Relaxed crystal structures

YScO3 (Ibca), relaxed in r2SCAN+rVV10:
{"group": "Ibca", "cell": {"a": 10.161, "b": 10.189, "c": 10.27}, "sites": [["Y", "8d", 0.25, 0.0322, 0], ["Y", "8e", 0, 0.25, 0.0359], ["Sc", "8b", 0.25, 0.25, 0.25], ["Sc", "8c", 0.4628, 0, 0.25], ["O", "16f", 0.1095, 0.1506, 0.8742], ["O", "16f", 0.1165, 0.1081, 0.1617], ["O", "16f", 0.1577, 0.1223, 0.6181]]}

Ba2YBiO6 (R-3), relaxed in r2SCAN+rVV10:
{"group": "R-3", "cell": {"a": 6.071, "c": 14.759}, "sites": [["Ba", "6c", 0, 0, 0.2505], ["Y", "3a", 0, 0, 0], ["Bi", "3b", 0, 0, 0.5], ["O", "18f", 0.2156, 0.3442, 0.0853]]}

Ba2YBiO6 (C2/m), relaxed in r2SCAN+rVV10:
{"group": "I2/m", "cell": {"a": 6.084, "b": 6.046, "c": 8.535, "beta": 90.12}, "sites": [["Ba", "4i", 0.5027, 0, 0.2494], ["Y", "2a", 0, 0, 0], ["Bi", "2c", 0, 0, 0.5], ["O", "4i", 0.0532, 0, 0.2577], ["O", "8j", 0.2582, 0.2564, -0.028]]}

YB3O6 (C2/c), relaxed in r2SCAN+rVV10:
{"group": "I2/a", "cell": {"a": 6.132, "b": 7.97, "c": 7.772, "beta": 93.94}, "sites": [["Y", "4e", 0.25, 0.7025, 0], ["B", "4e", 0.25, 0.2802, 0], ["B", "8f", 0.3661, 0.4373, 0.2752], ["O", "8f", 0.4003, 0.3912, 0.1043], ["O", "8f", 0.3966, 0.3135, 0.3989], ["O", "8f", 0.3066, 0.5949, 0.2997]]}

LaB3O6 (C2/c), relaxed in r2SCAN+rVV10:
{"group": "I2/a", "cell": {"a": 6.47, "b": 8.158, "c": 7.935, "beta": 93.97}, "sites": [["La", "4e", 0.25, 0.6978, 0], ["B", "4e", 0.25, 0.2792, 0], ["B", "8f", 0.3545, 0.4308, 0.2745], ["O", "8f", 0.3908, 0.3871, 0.1066], ["O", "8f", 0.3871, 0.3114, 0.3972], ["O", "8f", 0.2949, 0.5842, 0.3003]]}

YB3O6 (P-1), relaxed in r2SCAN+rVV10:
{"group": "P-1", "cell": {"a": 6.128, "b": 6.095, "c": 7.742, "alpha": 126.41, "beta": 93.29, "gamma": 115.49}, "sites": [["Y", "2i", 0.9638, 0.4168, 0.7116], ["B", "2i", 0.5189, 0.5544, 0.2776], ["B", "2i", 0.805, 0.8725, 0.7039], ["B", "2i", 0.5725, 0.8745, 0.1606], ["O", "2i", 0.7794, 0.7915, 0.4881], ["O", "2i", 0.4612, 0.7551, 0.2641], ["O", "2i", 0.7054, 0.6136, 0.6943], ["O", "2i", 0.4311, 0.6562, 0.9165], ["O", "2i", 0.9198, 0.1919, 0.8948], ["O", "2i", 0.7982, 0.1803, 0.3014]]}

YAl(BO3)2 (Ibam), relaxed in r2SCAN+rVV10:
{"group": "Ibam", "cell": {"a": 6.37, "b": 8.581, "c": 7.839}, "sites": [["Y", "4a", 0, 0, 0.25], ["Al", "4b", 0.5, 0, 0.25], ["B", "8j", 0.1547, 0.2965, 0], ["O", "8j", 0.093, 0.1471, 0], ["O", "16k", 0.1822, 0.3811, 0.1495]]}

LaAl(BO3)2 (C2/c), relaxed in r2SCAN+rVV10:
{"group": "I2/a", "cell": {"a": 6.793, "b": 8.301, "c": 8.284, "beta": 95.4}, "sites": [["La", "4e", 0.25, 0.7046, 0], ["Al", "4e", 0.25, 0.2702, 0], ["B", "8f", 0.3851, 0.4487, 0.2718], ["O", "8f", 0.4115, 0.4019, 0.1127], ["O", "8f", 0.4141, 0.3324, 0.3911], ["O", "8f", 0.3233, 0.5988, 0.2959]]}

YB3O6 (C2), relaxed in r2SCAN+rVV10:
{"group": "C2", "cell": {"a": 6.1, "b": 5.925, "c": 6.444, "beta": 107.44}, "sites": [["Y", "2b", 0, 0.92, 0.5], ["B", "2a", 0, 0.1619, 0], ["B", "4c", 0.7275, 0.3261, 0.193], ["O", "4c", 1.0952, 0.0186, 0.194], ["O", "4c", 0.8198, 0.3026, 0.0301], ["O", "4c", 0.7401, 0.1881, 0.3672]]}

YB3O6 (P1), relaxed in r2SCAN+rVV10:
{"group": "P1", "cell": {"a": 4.203, "b": 4.326, "c": 6.377, "alpha": 97.74, "beta": 106.64, "gamma": 88.81}, "sites": [["Y", "1a", 0.08, 0.92, 0.5], ["B", "1a", 0.7415, 0.0675, -0.0631], ["B", "1a", 0.3292, -0.022, 0.1403], ["B", "1a", 0.8558, 0.5332, 0.7496], ["O", "1a", -0.0028, 0.0094, 0.1375], ["O", "1a", 0.7716, 0.8484, 0.7448], ["O", "1a", 0.4111, 0.0185, -0.0451], ["O", "1a", 0.7689, 0.3831, 0.8954], ["O", "1a", 0.5226, 0.9076, 0.3363], ["O", "1a", 0.0194, 0.4265, 0.5968]]}

YGa(BO3)2 (C2), relaxed in r2SCAN+rVV10:
{"group": "C2", "cell": {"a": 5.725, "b": 5.467, "c": 7.37, "beta": 112.52}, "sites": [["Y", "2a", 0, 0, 0], ["Ga", "2b", 0, 0.186, 0.5], ["B", "4c", 0.0089, 0.5146, 0.2765], ["O", "4c", 0.1018, 0.2822, 0.7762], ["O", "4c", 0.113, 0.7042, 0.8385], ["O", "4c", 0.2098, 0.5088, 0.4534]]}

YB3O6 (I-42d), relaxed in r2SCAN+rVV10:
{"group": "I-42d", "cell": {"a": 8.025, "c": 5.906}, "sites": [["Y", "4b", 0, 0, 0.5], ["B", "4a", 0, 0, 0], ["B", "8d", 0.186, 0.25, 0.125], ["O", "8d", 0.3521, 0.25, 0.125], ["O", "16e", 0.0946, 0.105, 0.1566]]}
